Relaxed point defects in Ca2Li2SbAs (Pmc21)

Each is one defect in a periodic cell, named by the atoms that it adds and removes. Nearby atoms may have rearranged, and its site needn't be the most stable one. Unless it was free, the lattice is the bulk crystal's, which may come from another functional.

One interstitial As atom (As9Ca16Li16Sb8, charge +1), loosely relaxed in r2SCAN+rVV10:
49
Lattice="0 8.133 -7.4188 0 -8.133 -7.4188 -8.8898 0 -7.4188" pbc="T T T"
Ca -6.638 -0.453 -18.703
Ca -8.727 -3.774 -18.584
As -6.659 2.917 -16.79
Sb -4.493 -1.223 -16.501
Li -6.722 -2.672 -15.8
Ca -6.651 0.549 -14.983
Ca -2.226 0.458 -14.964
Ca -4.286 3.742 -14.813
Li -4.467 -1.508 -13.643
Li -8.864 6.624 -13.647
Li -8.846 -1.44 -13.546
As -6.726 -2.878 -13.101
As -6.614 5.264 -13.098
As -2.229 -2.891 -13.022
Sb -0.007 1.224 -12.818
Sb -8.88 1.287 -12.839
Sb -4.439 1.252 -12.828
Li -6.61 2.68 -12.26
Li -6.73 -5.471 -12.231
Li -2.212 2.602 -12.014
Ca -2.239 -0.452 -11.333
Ca -6.704 -0.439 -11.294
Ca -4.627 -3.766 -11.167
Ca -8.772 -3.714 -10.957
Ca -4.555 4.423 -10.976
Li -4.451 1.572 -9.973
Li -0.023 1.567 -9.952
Li -4.492 -6.602 -9.94
Li -8.863 1.526 -9.944
Li -2.248 -2.963 -9.567
As -2.224 -5.425 -9.455
As -6.685 2.927 -9.376
As -2.219 3.009 -9.386
Sb -4.464 -1.221 -9.209
Sb -0.027 -1.229 -9.158
Sb -8.854 -1.209 -9.083
Li -2.228 5.504 -8.501
Li -6.633 -2.663 -8.391
Ca -6.682 0.556 -7.575
Ca -2.247 0.78 -7.586
Ca -0.166 -4.401 -7.363
Ca -4.462 3.777 -7.365
Ca 0.001 3.771 -7.354
As -2.217 -2.045 -7.348
Li -4.498 -1.421 -6.174
Sb -4.472 1.287 -5.41
As -2.193 -3.032 -5.148
Li -2.227 2.725 -4.71
Ca -2.23 -0.364 -3.766

One interstitial As atom (As9Ca16Li16Sb8, charge +3), loosely relaxed in r2SCAN+rVV10:
49
Lattice="0 8.133 -7.4188 0 -8.133 -7.4188 -8.8898 0 -7.4188" pbc="T T T"
Sb -8.812 1.235 -20.203
Ca -6.667 -0.763 -18.64
Ca -8.888 -3.759 -18.453
Li -4.449 1.477 -17.18
Sb -4.435 -1.266 -16.514
As -6.651 2.91 -16.342
Li -6.671 -2.723 -15.83
Ca -2.285 0.434 -14.958
Ca -6.661 0.291 -14.801
Ca -4.316 3.739 -14.674
Li -4.387 -1.487 -13.584
Li -8.87 6.569 -13.603
Li -6.668 -5.046 -13.52
As -2.23 -2.867 -13.051
As -6.667 -2.602 -13.145
As -6.661 5.171 -13.109
Sb -4.39 1.268 -12.749
Li -6.67 2.669 -12.24
Li -2.158 2.712 -12.076
As -6.669 -5.904 -11.244
Ca -2.239 -0.491 -11.217
Ca -6.664 -0.38 -11.194
Ca -4.571 -3.654 -11.095
Ca -8.765 -3.639 -11.095
Ca -4.427 4.367 -11.049
Li -4.43 1.543 -9.874
Li -0.003 1.478 -9.779
As -2.283 -5.257 -9.36
As -2.153 2.885 -9.359
As -6.672 2.902 -9.224
Sb -0.005 -1.261 -9.1
Sb -4.449 -1.207 -9.051
Sb -8.876 -1.2 -9.047
Li -2.286 -2.649 -8.568
Li -2.156 5.481 -8.577
Li -6.669 -2.636 -8.348
Ca -6.66 0.421 -7.592
Ca -2.171 0.438 -7.556
Ca -0.221 -4.299 -7.435
Ca -4.235 3.842 -7.447
Ca -0.122 3.725 -7.253
Li -4.453 -1.562 -6.189
Li -0.053 -1.481 -6.18
As -2.215 -2.871 -5.633
Sb -0.069 1.244 -5.333
Sb -4.52 1.263 -5.343
Li -2.273 2.715 -4.652
Ca -2.22 -0.502 -3.792
Li -0.035 1.538 -2.449

One interstitial As atom (As9Ca16Li16Sb8, charge -1), loosely relaxed in r2SCAN+rVV10:
49
Lattice="0 8.133 -7.4188 0 -8.133 -7.4188 -8.8898 0 -7.4188" pbc="T T T"
Sb -8.885 1.283 -20.257
Ca -6.659 -0.464 -18.637
Sb -4.353 -1.342 -16.553
As -6.53 1.863 -16.644
Li -6.67 -2.739 -16.039
Ca -2.245 0.563 -15.001
Ca -8.652 3.59 -14.916
Ca -4.7 3.565 -14.926
Ca -6.674 -0.018 -14.71
Li -4.316 -1.562 -13.681
Li -8.886 6.59 -13.681
As -6.676 -2.807 -13.295
As -2.179 -2.912 -13.106
As -6.669 5.198 -13.04
Sb -4.448 1.185 -12.803
Li -2.257 2.645 -12.218
Li -6.664 2.595 -12.131
Li -6.685 -5.37 -11.972
Ca -2.211 -0.487 -11.273
Ca -6.672 -0.619 -11.219
Ca -0.013 -3.727 -11.126
Ca -4.297 -3.633 -11.114
Ca -4.437 4.403 -11.117
Li -4.279 -6.758 -10.022
Li -0.029 1.454 -9.978
Li -4.423 1.56 -9.986
As -6.771 -3.983 -9.685
As -2.267 -5.205 -9.404
As -6.664 2.929 -9.442
As -2.168 2.911 -9.414
Sb -0.078 -1.347 -9.137
Sb -4.406 -1.08 -9.097
Li -2.332 -2.706 -8.408
Li -2.119 5.431 -8.38
Li -6.653 -2.234 -8.064
Ca -2.196 0.555 -7.589
Ca -6.666 0.68 -7.582
Ca -0.006 -4.374 -7.414
Ca -4.435 3.76 -7.406
Li -0.128 -1.562 -6.288
Li -4.455 -1.539 -6.279
As -2.302 -2.906 -5.724
Sb -0.001 1.194 -5.393
Sb -4.44 1.277 -5.428
Li -2.193 2.661 -4.792
Ca -2.224 -0.504 -3.877
Ca -0.242 -3.591 -3.746
Li -0.026 1.562 -2.569
Sb -0.038 -1.089 -1.671

One interstitial As atom (As9Ca16Li16Sb8, charge -3), loosely relaxed in r2SCAN+rVV10:
49
Lattice="0 8.133 -7.4188 0 -8.133 -7.4188 -8.8898 0 -7.4188" pbc="T T T"
Ca -6.688 -0.345 -18.684
Ca -8.682 -3.711 -18.575
As -6.722 3.033 -16.905
Sb -4.434 -1.106 -16.566
Sb -8.739 -1.17 -16.488
Li -6.6 -2.616 -15.818
Ca -6.381 0.806 -14.83
Ca -2.508 0.828 -14.822
Ca -8.828 3.731 -14.765
Li -4.42 -1.842 -13.866
Li -8.76 -1.455 -13.723
As -4.527 2.664 -13.267
As -6.715 -3.081 -13.178
As -2.125 -3.069 -13.176
As -6.787 5.648 -13.182
Sb -8.791 1.247 -12.818
Sb -0.095 1.326 -12.805
Sb -4.44 0.118 -12.374
Li -6.708 -5.418 -12.156
Li -2.472 2.323 -11.933
Li -6.431 2.143 -11.827
Ca -4.495 4.608 -11.265
Ca -4.415 -3.551 -11.25
Ca -6.859 -0.9 -11.212
Ca -1.99 -0.815 -11.205
Li -4.44 -6.442 -10.02
Li -4.426 1.472 -9.953
Li -8.865 1.573 -9.942
Li -0.008 1.59 -9.933
As -2.138 -5.089 -9.491
As -6.628 2.938 -9.368
As -2.23 2.93 -9.364
Sb -4.427 -1.15 -9.037
Li -6.797 -2.528 -8.439
Li -2.075 -2.538 -8.438
Li -2.259 5.509 -8.401
Ca -4.418 -3.948 -7.897
Ca -6.692 0.44 -7.491
Ca -2.181 0.465 -7.515
Ca -4.435 3.58 -7.451
Ca -0.007 -4.382 -7.373
Li -0.14 6.704 -6.321
Li -4.427 -1.427 -6.212
As -2.125 -2.607 -5.75
Sb -4.43 1.302 -5.385
Li -2.142 2.703 -4.742
Ca -2.198 -0.389 -3.86
Ca -0.178 -3.729 -3.738
Sb -0.133 -1.143 -1.663

One interstitial As atom (As9Ca16Li16Sb8, charge +2, atomic moments summing to 0.5 μB), loosely relaxed in r2SCAN+rVV10:
49
Lattice="0 8.133 -7.4188 0 -8.133 -7.4188 -8.8898 0 -7.4188" pbc="T T T"
Sb -8.835 1.254 -20.238
Ca -6.662 -0.769 -18.656
Li -4.45 1.469 -17.2
Sb -4.435 -1.263 -16.516
As -6.67 2.988 -16.306
Li -6.672 -2.714 -15.816
Ca -2.274 0.448 -14.969
Ca -6.663 0.332 -14.821
Ca -4.324 3.742 -14.668
Li -4.391 -1.49 -13.596
Li -8.872 6.582 -13.617
Li -6.662 -5.077 -13.406
As -2.232 -2.872 -13.054
As -6.665 -2.627 -13.136
As -6.666 5.16 -13.096
Sb -4.391 1.265 -12.755
Li -6.667 2.667 -12.228
Li -2.162 2.713 -12.073
As -6.669 -6.015 -11.158
Ca -2.241 -0.503 -11.227
Ca -6.668 -0.394 -11.206
Ca -8.735 -3.672 -11.079
Ca -4.599 -3.682 -11.085
Ca -0.005 -3.754 -11.043
Ca -4.429 4.376 -11.046
Li -4.426 1.544 -9.887
Li -0.007 1.475 -9.781
As -2.287 -5.249 -9.362
As -2.152 2.893 -9.363
As -6.671 2.914 -9.247
Sb -0.007 -1.261 -9.099
Sb -8.881 -1.197 -9.061
Sb -4.451 -1.206 -9.064
Li -2.289 -2.649 -8.558
Li -2.158 5.486 -8.556
Li -6.671 -2.606 -8.321
Ca -6.66 0.449 -7.602
Ca -2.175 0.451 -7.554
Ca -0.206 -4.309 -7.435
Ca -4.244 3.832 -7.445
Ca -0.12 3.737 -7.239
Li -4.45 -1.551 -6.209
Li -0.043 -1.487 -6.186
As -2.214 -2.878 -5.634
Sb -4.483 1.268 -5.405
Sb -0.056 1.251 -5.346
Li -2.269 2.711 -4.656
Ca -2.215 -0.509 -3.808
Li -0.035 1.54 -2.471

One interstitial As atom (As9Ca16Li16Sb8, charge -2, atomic moments summing to 0.4 μB), loosely relaxed in r2SCAN+rVV10:
49
Lattice="0 8.133 -7.4188 0 -8.133 -7.4188 -8.8898 0 -7.4188" pbc="T T T"
Ca -6.683 -0.355 -18.689
Ca -8.691 -3.709 -18.563
As -6.709 3.038 -16.908
Sb -4.436 -1.116 -16.562
Sb -8.737 -1.16 -16.489
Li -6.606 -2.617 -15.814
Ca -6.415 0.789 -14.865
Ca -2.479 0.798 -14.848
Ca -8.833 3.741 -14.772
Li -4.436 -1.818 -13.862
Li -8.764 -1.459 -13.722
As -4.561 2.585 -13.3
As -6.709 -3.063 -13.169
As -2.138 -3.048 -13.167
As -6.757 5.613 -13.185
Sb -8.791 1.25 -12.818
Sb -0.095 1.307 -12.811
Sb -4.432 0.189 -12.363
Li -6.708 -5.423 -12.159
Li -2.454 2.366 -11.964
Li -6.466 2.198 -11.832
Ca -4.417 -3.587 -11.246
Ca -6.876 -0.869 -11.199
Ca -1.979 -0.804 -11.203
Ca -4.485 4.59 -11.243
Li -4.437 -6.454 -10.015
Li -4.427 1.473 -9.931
Li -8.878 1.574 -9.938
Li -0.004 1.59 -9.935
As -2.145 -5.098 -9.486
As -6.633 2.936 -9.366
As -2.235 2.932 -9.376
Sb -4.424 -1.163 -9.054
Li -6.788 -2.534 -8.434
Li -2.07 -2.533 -8.435
Li -2.262 5.507 -8.401
Ca -4.4 -3.953 -7.87
Ca -6.698 0.447 -7.495
Ca -2.172 0.474 -7.517
Ca -0.008 -4.385 -7.368
Ca -4.435 3.597 -7.442
Li -0.12 6.697 -6.317
Li -4.419 -1.412 -6.22
As -2.129 -2.624 -5.749
Sb -4.428 1.3 -5.393
Li -2.14 2.702 -4.739
Ca -2.199 -0.399 -3.858
Ca -0.166 -3.73 -3.725
Sb -0.131 -1.155 -1.659

One interstitial Sb atom (As8Ca16Li16Sb9, charge +1), loosely relaxed in r2SCAN+rVV10:
49
Lattice="0 8.133 -7.4188 0 -8.133 -7.4188 -8.8898 0 -7.4188" pbc="T T T"
Ca -6.66 -0.518 -18.63
Ca -8.861 -3.796 -18.446
Sb -6.644 2.72 -16.772
Sb -8.876 -1.344 -16.487
Sb -4.406 -1.332 -16.514
Li -6.646 -2.857 -16.13
Ca -6.633 0.162 -14.889
Ca -2.213 0.461 -14.94
Ca -8.867 -4.51 -14.761
Ca -4.369 3.68 -14.681
Li -4.271 -1.627 -13.651
Li -8.866 6.544 -13.592
As -6.504 -2.919 -13.433
As -2.144 -2.995 -13.027
As -6.655 5.148 -13.032
Sb -8.851 1.107 -12.787
Sb -4.455 1.132 -12.808
Sb -0.016 1.168 -12.772
Li -6.693 -5.5 -12.285
Li -2.285 2.527 -12.267
Li -6.66 2.583 -12.153
Ca -2.208 -0.563 -11.217
Ca -6.615 -0.469 -11.093
Ca -4.126 -3.741 -10.981
As -6.908 -3.275 -11.018
Ca -4.485 4.313 -11.033
Ca -0.641 4.33 -10.874
Li -4.29 -6.722 -9.933
Li -4.426 1.433 -9.889
Li -0.13 1.384 -9.9
As -6.652 2.751 -9.383
As -2.157 -5.299 -9.323
As -2.303 2.747 -9.242
Sb -4.369 -1.26 -9.011
Li -2.194 -2.735 -8.378
Li -6.641 -2.627 -8.326
Li -2.232 5.425 -8.266
Ca -6.657 0.438 -7.488
Ca -2.201 0.379 -7.46
Ca -4.394 3.576 -7.34
Ca -0.043 3.647 -7.23
Li 0.001 -1.668 -6.164
Li -4.463 -1.582 -6.183
As -2.27 -2.955 -5.663
Sb -4.432 1.173 -5.336
Li -2.156 2.547 -4.696
Ca -2.215 -0.558 -3.812
Li 0.001 1.454 -2.492
Sb -0.045 -1.266 -1.576

One interstitial Sb atom (As8Ca16Li16Sb9, charge -1), loosely relaxed in r2SCAN+rVV10:
49
Lattice="0 8.133 -7.4188 0 -8.133 -7.4188 -8.8898 0 -7.4188" pbc="T T T"
Ca -6.67 -0.516 -18.701
Sb -6.572 1.94 -16.755
Sb -4.363 -1.318 -16.562
Li -6.667 -2.743 -16.056
Ca -2.284 0.595 -15.013
Ca -8.674 3.647 -14.889
Ca -4.659 3.646 -14.878
Ca -6.676 -0.044 -14.686
Li -4.311 -1.583 -13.685
As -6.673 -2.863 -13.317
As -2.189 -2.944 -13.107
As -6.669 5.175 -12.989
Sb -0.02 1.259 -12.863
Sb -8.88 1.177 -12.8
Sb -4.458 1.166 -12.797
Li -6.668 -5.401 -12.165
Li -2.265 2.63 -12.204
Li -6.661 2.569 -12.108
Ca -2.251 -0.544 -11.291
Ca -6.67 -0.725 -11.186
Ca -4.323 -3.681 -11.083
Ca -0.018 -3.737 -11.117
Ca -4.431 4.397 -11.1
Li -4.179 -6.782 -10.091
Li -0.186 1.388 -10.041
Li -4.422 1.556 -9.988
As -6.761 -3.673 -9.605
As -2.251 -5.179 -9.408
As -6.657 2.941 -9.444
As -2.18 2.936 -9.415
Sb -0.071 -1.338 -9.148
Sb -4.388 -1.053 -9.062
Li -2.317 -2.684 -8.405
Li -2.128 5.454 -8.388
Li -6.659 -2.114 -7.879
Ca -2.163 0.573 -7.594
Ca -6.665 0.727 -7.602
Ca -0.021 -4.38 -7.428
Ca -4.416 3.751 -7.417
Li -0.132 -1.584 -6.284
Li -4.411 -1.519 -6.254
Li -0.04 6.607 -6.247
As -2.284 -2.933 -5.713
Sb -4.419 1.246 -5.46
Li -2.19 2.644 -4.781
Ca -2.185 -0.552 -3.881
Ca -0.193 -3.659 -3.735
Li -0.021 1.562 -2.569
Sb -0.062 -1.05 -1.631

One interstitial Sb atom (As8Ca16Li16Sb9, charge -3), loosely relaxed in r2SCAN+rVV10:
49
Lattice="0 8.133 -7.4188 0 -8.133 -7.4188 -8.8898 0 -7.4188" pbc="T T T"
Ca -6.694 -0.308 -18.678
Ca -8.655 -3.704 -18.581
As -6.727 3.044 -16.955
Sb -4.426 -1.069 -16.551
Sb -8.729 -1.154 -16.49
Li -6.595 -2.616 -15.816
Ca -6.442 0.759 -14.873
Ca -2.492 0.824 -14.844
Ca -8.772 3.726 -14.743
Li -4.418 -1.841 -13.904
Li -8.748 -1.455 -13.723
Sb -4.703 2.793 -13.271
As -6.705 -3.081 -13.208
As -2.115 -3.078 -13.193
As -6.854 5.73 -13.154
Sb -8.788 1.22 -12.811
Sb -0.12 1.348 -12.796
Sb -4.441 0.084 -12.371
Li -6.715 -5.414 -12.179
Li -2.49 2.293 -11.881
Li -6.502 2.023 -11.663
Ca -4.401 -3.541 -11.335
Ca -6.852 -0.962 -11.211
Ca -1.98 -0.826 -11.214
Ca -4.489 4.672 -11.101
Li -4.43 -6.454 -10.047
Li -4.417 1.487 -9.961
Li -8.849 1.559 -9.94
Li -0.018 1.604 -9.937
As -2.086 -5.106 -9.541
As -6.636 2.941 -9.315
As -2.229 2.94 -9.343
Sb -4.42 -1.126 -9.041
Li -6.778 -2.518 -8.386
Li -2.037 -2.495 -8.407
Li -2.251 5.5 -8.393
Ca -4.328 -3.971 -8.151
Ca -6.704 0.431 -7.462
Ca -2.174 0.464 -7.495
Ca -0.012 -4.383 -7.369
Ca -4.433 3.561 -7.43
Li -0.178 6.73 -6.327
Li -4.441 -1.536 -6.22
As -2.099 -2.591 -5.755
Sb -4.425 1.29 -5.39
Li -2.119 2.695 -4.763
Ca -2.189 -0.394 -3.865
Ca -0.194 -3.731 -3.742
Sb -0.126 -1.149 -1.659

One interstitial Sb atom (As8Ca16Li16Sb9, charge +2, atomic moments summing to 0.5 μB), loosely relaxed in r2SCAN+rVV10:
49
Lattice="0 8.133 -7.4188 0 -8.133 -7.4188 -8.8898 0 -7.4188" pbc="T T T"
Ca -6.667 -0.534 -18.626
Ca -8.861 -3.814 -18.458
Sb -6.665 2.769 -16.825
Sb -8.878 -1.358 -16.483
Sb -4.428 -1.341 -16.497
Li -6.653 -2.879 -16.151
Ca -2.223 0.418 -14.931
Ca -6.656 0.168 -14.836
Ca -4.373 3.684 -14.682
Li -4.308 -1.624 -13.621
Li -8.863 6.547 -13.57
As -6.576 -2.941 -13.399
As -2.162 -2.974 -13.052
As -6.657 5.16 -13.021
Sb -8.859 1.121 -12.795
Sb -4.457 1.137 -12.816
Sb -0.013 1.175 -12.766
Li -6.664 -5.477 -12.292
Li -2.292 2.534 -12.291
Li -6.658 2.619 -12.203
Ca -2.216 -0.55 -11.213
Ca -6.642 -0.319 -11.055
Ca -4.018 -3.782 -10.966
As -6.764 -3.135 -10.985
Ca -4.472 4.306 -11.032
Ca -0.538 4.258 -10.934
Li -4.305 -6.739 -9.922
Li -4.414 1.436 -9.873
Li -0.134 1.363 -9.88
As -6.657 2.729 -9.399
As -2.159 -5.329 -9.324
As -2.286 2.753 -9.267
Sb -4.396 -1.277 -9.017
Li -2.196 -2.743 -8.375
Li -2.242 5.395 -8.334
Li -6.654 -2.627 -8.236
Ca -6.663 0.434 -7.489
Ca -2.194 0.373 -7.466
Ca -0.009 -4.526 -7.361
Ca -4.4 3.574 -7.349
Ca -0.057 3.667 -7.234
Li -4.463 -1.582 -6.157
Li -0.037 -1.653 -6.149
As -2.262 -2.96 -5.659
Sb -4.43 1.163 -5.333
Li -2.149 2.528 -4.747
Ca -2.207 -0.577 -3.802
Li -0.024 1.448 -2.478
Sb -0.033 -1.306 -1.59

One interstitial Ca atom (As8Ca17Li16Sb8, charge +2), relaxed in r2SCAN+rVV10:
49
Lattice="0 8.133 -7.4188 0 -8.133 -7.4188 -8.8898 0 -7.4188" pbc="T T T"
Ca -6.673 -0.414 -18.742
Li -8.825 1.637 -17.411
As -6.725 2.937 -16.829
Sb -4.48 -1.193 -16.565
Li -6.68 -2.607 -15.886
Ca -6.684 0.532 -15.021
Ca -2.243 0.481 -15.003
Ca -4.48 3.783 -14.856
Li -4.443 -1.47 -13.644
As -2.243 -2.875 -13.199
As -6.755 -2.816 -13.188
As -6.62 5.318 -13.189
Sb -8.889 1.323 -12.86
Sb -4.462 1.314 -12.924
Sb -0.013 1.309 -12.923
Li -6.785 -5.447 -12.391
Li -6.577 2.679 -12.368
Li -2.233 2.871 -12.404
Ca -6.699 -0.412 -11.323
Ca -4.916 -3.807 -11.214
Ca -2.243 0.193 -11.2
Ca -8.444 4.332 -11.216
Ca -4.442 4.484 -11.101
Ca -2.245 -2.731 -10.451
Li -4.485 -6.572 -9.969
Li -4.556 1.641 -9.983
As -2.242 2.907 -9.498
As -2.238 -5.265 -9.391
As -6.656 2.939 -9.407
Sb -4.452 -1.176 -9.164
Sb -0.036 -1.182 -9.169
Li -6.7 -2.614 -8.479
Li -2.242 5.502 -8.54
Li -2.247 -2.288 -7.847
Ca -6.69 0.523 -7.599
Ca -2.237 0.697 -7.556
Ca -0.008 -4.354 -7.433
Ca -4.463 3.787 -7.426
Ca -0.021 3.787 -7.42
Li -4.446 -1.442 -6.214
Li -0.029 -1.441 -6.219
Li -0.038 6.664 -6.223
As -2.241 -2.792 -5.557
Sb -4.481 1.326 -5.443
Li -2.233 2.756 -4.76
Ca -2.246 -0.381 -3.846
Ca -0.036 -3.65 -3.686
Li -0.004 1.56 -2.554
Sb -0.002 -1.185 -1.733

One interstitial Ca atom (As8Ca17Li16Sb8, charge +1, atomic moments summing to 0.3 μB), loosely relaxed in r2SCAN+rVV10:
49
Lattice="0 8.133 -7.4188 0 -8.133 -7.4188 -8.8898 0 -7.4188" pbc="T T T"
Ca -6.699 -0.402 -18.724
Li -8.85 1.664 -17.437
As -6.711 2.955 -16.847
Sb -4.498 -1.217 -16.569
Li -6.718 -2.627 -15.894
Ca -2.249 0.439 -15.02
Ca -6.692 0.538 -15.049
Ca -8.879 3.8 -14.862
Ca -4.388 3.781 -14.884
Li -4.474 -1.468 -13.663
As -6.764 -2.806 -13.189
As -6.612 5.323 -13.194
As -2.242 -2.827 -13.094
Sb -8.884 1.339 -12.872
Sb -4.459 1.307 -12.918
Sb -0.025 1.308 -12.924
Li -6.796 -5.436 -12.392
Li -6.575 2.704 -12.405
Li -2.241 2.818 -12.306
Ca -6.689 -0.39 -11.312
Ca -2.221 -0.028 -11.291
Ca -4.903 -3.781 -11.233
Ca -8.463 4.358 -11.199
Ca -4.451 4.496 -11.104
Ca -2.237 -2.873 -10.267
Li -4.525 -6.598 -9.991
Li -4.497 1.639 -10.013
As -2.24 2.964 -9.491
As -2.274 -5.473 -9.45
As -6.654 2.926 -9.42
Sb -8.879 -1.198 -9.152
Sb -4.434 -1.174 -9.158
Sb -0.025 -1.137 -9.156
Li -6.662 -2.61 -8.482
Li -2.239 5.508 -8.531
Li -2.19 -2.042 -7.744
Ca -6.691 0.539 -7.615
Ca -2.224 0.791 -7.601
Ca -0.115 -4.349 -7.479
Ca -4.483 3.809 -7.444
Li -4.45 -1.436 -6.21
Li -0.02 -1.427 -6.207
Li -0.015 6.655 -6.23
As -2.249 -2.824 -5.541
Sb -4.491 1.336 -5.468
Li -2.245 2.744 -4.757
Ca -2.256 -0.361 -3.829
Ca -0.028 -3.632 -3.686
Li 0.001 1.544 -2.558

As in place of one Li atom (As9Ca16Li15Sb8, charge -2), loosely relaxed in r2SCAN+rVV10:
48
Lattice="0 8.133 -7.4188 0 -8.133 -7.4188 -8.8898 0 -7.4188" pbc="T T T"
Ca -6.663 -0.399 -18.621
As -6.576 2.219 -16.929
Sb -4.386 -1.236 -16.529
Li -6.658 -2.69 -15.968
Ca -2.275 0.641 -15.005
Ca -6.655 0.282 -14.864
Ca -4.758 3.812 -14.864
Ca -8.887 -4.389 -14.807
Ca -8.672 3.804 -14.813
Li -4.376 -1.529 -13.665
As -6.665 -2.876 -13.231
As -2.215 -2.895 -13.075
Sb -0.024 1.268 -12.855
As -6.67 5.295 -12.882
Sb -8.86 1.26 -12.816
Sb -4.464 1.262 -12.817
Li -6.656 -5.469 -12.221
Li -2.237 2.711 -12.174
Li -6.657 2.649 -12.037
Ca -2.235 -0.487 -11.289
Ca -6.665 -0.665 -11.188
Ca -0.007 -3.669 -11.067
Ca -4.433 4.466 -11.062
Ca -4.47 -3.661 -11.019
Li -4.287 -6.681 -10.018
Li -0.085 1.502 -9.98
Li -4.414 1.592 -9.967
As -2.263 -5.13 -9.393
As -2.163 2.994 -9.383
As -6.788 -3.466 -9.341
As -6.652 2.918 -9.35
Sb -0.034 -1.26 -9.105
Sb -4.328 -1.03 -9.11
Li -2.283 -2.647 -8.39
Li -2.16 5.505 -8.379
Ca -6.662 0.433 -7.582
Ca -2.162 0.604 -7.585
Ca -4.429 3.737 -7.376
Li -0.044 -1.528 -6.259
Li -4.42 -1.497 -6.247
Li -0.014 6.641 -6.238
As -2.241 -2.875 -5.676
Sb -4.409 1.244 -5.454
Li -2.215 2.717 -4.735
Ca -2.194 -0.485 -3.875
Ca -0.059 -3.636 -3.674
Li -0.017 1.603 -2.547
Sb -0.112 -1.016 -1.671

As in place of one Li atom (As9Ca16Li15Sb8, charge -4), loosely relaxed in r2SCAN+rVV10:
48
Lattice="0 8.133 -7.4188 0 -8.133 -7.4188 -8.8898 0 -7.4188" pbc="T T T"
Sb -8.889 1.281 -20.309
Ca -6.641 -0.539 -18.759
As -6.667 2.908 -16.788
Sb -4.458 -1.177 -16.547
Li -6.695 -2.576 -15.632
Ca -2.229 0.521 -15.016
Ca -6.941 0.495 -14.949
Ca -8.889 -4.2 -14.673
Ca -4.519 3.618 -14.736
Li -4.488 -1.625 -13.703
Li -8.872 6.642 -13.608
As -8.763 -1.457 -13.508
As -2.24 -2.844 -13.145
As -6.686 5.243 -13.138
As -6.251 -3.367 -12.985
Sb -4.536 1.118 -12.863
Li -2.316 2.579 -12.071
Li -6.612 2.719 -12.078
Li -6.522 -5.615 -12.039
Ca -6.868 -0.644 -11.518
Ca -8.846 -3.566 -11.351
Ca -2.269 -0.506 -11.356
Ca -0.01 -3.655 -11.111
Ca -4.501 4.455 -10.989
Ca -4.376 -3.684 -10.944
Li -0.012 1.634 -10.064
Li -4.409 -6.636 -9.986
Li -4.487 1.519 -9.983
Sb -0.017 -1.188 -9.463
As -2.223 2.889 -9.37
As -2.245 -5.169 -9.34
As -6.647 2.974 -9.341
Sb -8.889 -1.22 -9.095
Sb -4.451 -1.163 -9.124
Li -6.645 -2.643 -8.465
Li -2.265 5.481 -8.491
Li -2.234 -2.627 -8.33
Ca -6.669 0.559 -7.604
Ca -1.965 0.432 -7.509
Ca -0.005 3.81 -7.401
Ca -4.368 3.595 -7.316
Li -4.458 -1.618 -6.296
As -2.578 -3.262 -5.613
Sb -4.351 1.048 -5.432
Sb -0.013 1.702 -5.282
Li -2.289 2.743 -4.681
Ca -1.958 -0.665 -4.158
Li -0.01 1.627 -2.517

As in place of one Li atom (As9Ca16Li15Sb8, charge -1, atomic moments summing to 0.5 μB), loosely relaxed in r2SCAN+rVV10:
48
Lattice="0 8.133 -7.4188 0 -8.133 -7.4188 -8.8898 0 -7.4188" pbc="T T T"
Ca -6.67 -0.415 -18.629
As -6.636 2.423 -16.963
Sb -4.393 -1.212 -16.532
Li -6.659 -2.687 -15.954
Ca -2.278 0.612 -14.994
Ca -6.662 0.353 -14.916
Ca -8.887 -4.406 -14.803
Ca -8.649 3.815 -14.79
Ca -4.709 3.825 -14.803
Li -4.392 -1.533 -13.683
As -6.664 -2.896 -13.225
As -2.218 -2.9 -13.081
Sb -0.026 1.257 -12.855
As -6.669 5.287 -12.875
Sb -8.855 1.253 -12.819
Sb -4.473 1.256 -12.823
Li -6.652 -5.479 -12.265
Li -2.241 2.702 -12.172
Li -6.659 2.653 -12.034
Ca -2.241 -0.494 -11.297
Ca -6.665 -0.645 -11.247
Ca -4.455 -3.684 -11.087
Ca -0.012 -3.678 -11.061
Ca -4.432 4.46 -11.05
Li -4.333 -6.65 -10.007
Li -0.106 1.505 -9.983
Li -4.446 1.574 -9.971
As -2.257 -5.162 -9.397
As -2.175 2.969 -9.384
As -6.721 -3.178 -9.277
As -6.66 2.897 -9.343
Sb -0.036 -1.246 -9.11
Sb -4.366 -1.099 -9.097
Li -2.263 -2.673 -8.393
Li -2.18 5.469 -8.38
Ca -6.661 0.435 -7.559
Ca -2.166 0.588 -7.568
Ca -4.437 3.718 -7.373
Li -0.032 -1.535 -6.271
Li -4.417 -1.499 -6.206
Li -0.019 6.634 -6.203
As -2.232 -2.89 -5.675
Sb -4.413 1.237 -5.442
Li -2.204 2.701 -4.745
Ca -2.197 -0.497 -3.875
Ca -0.004 -3.693 -3.705
Li 0.001 1.581 -2.553
Sb -0.078 -1.11 -1.66
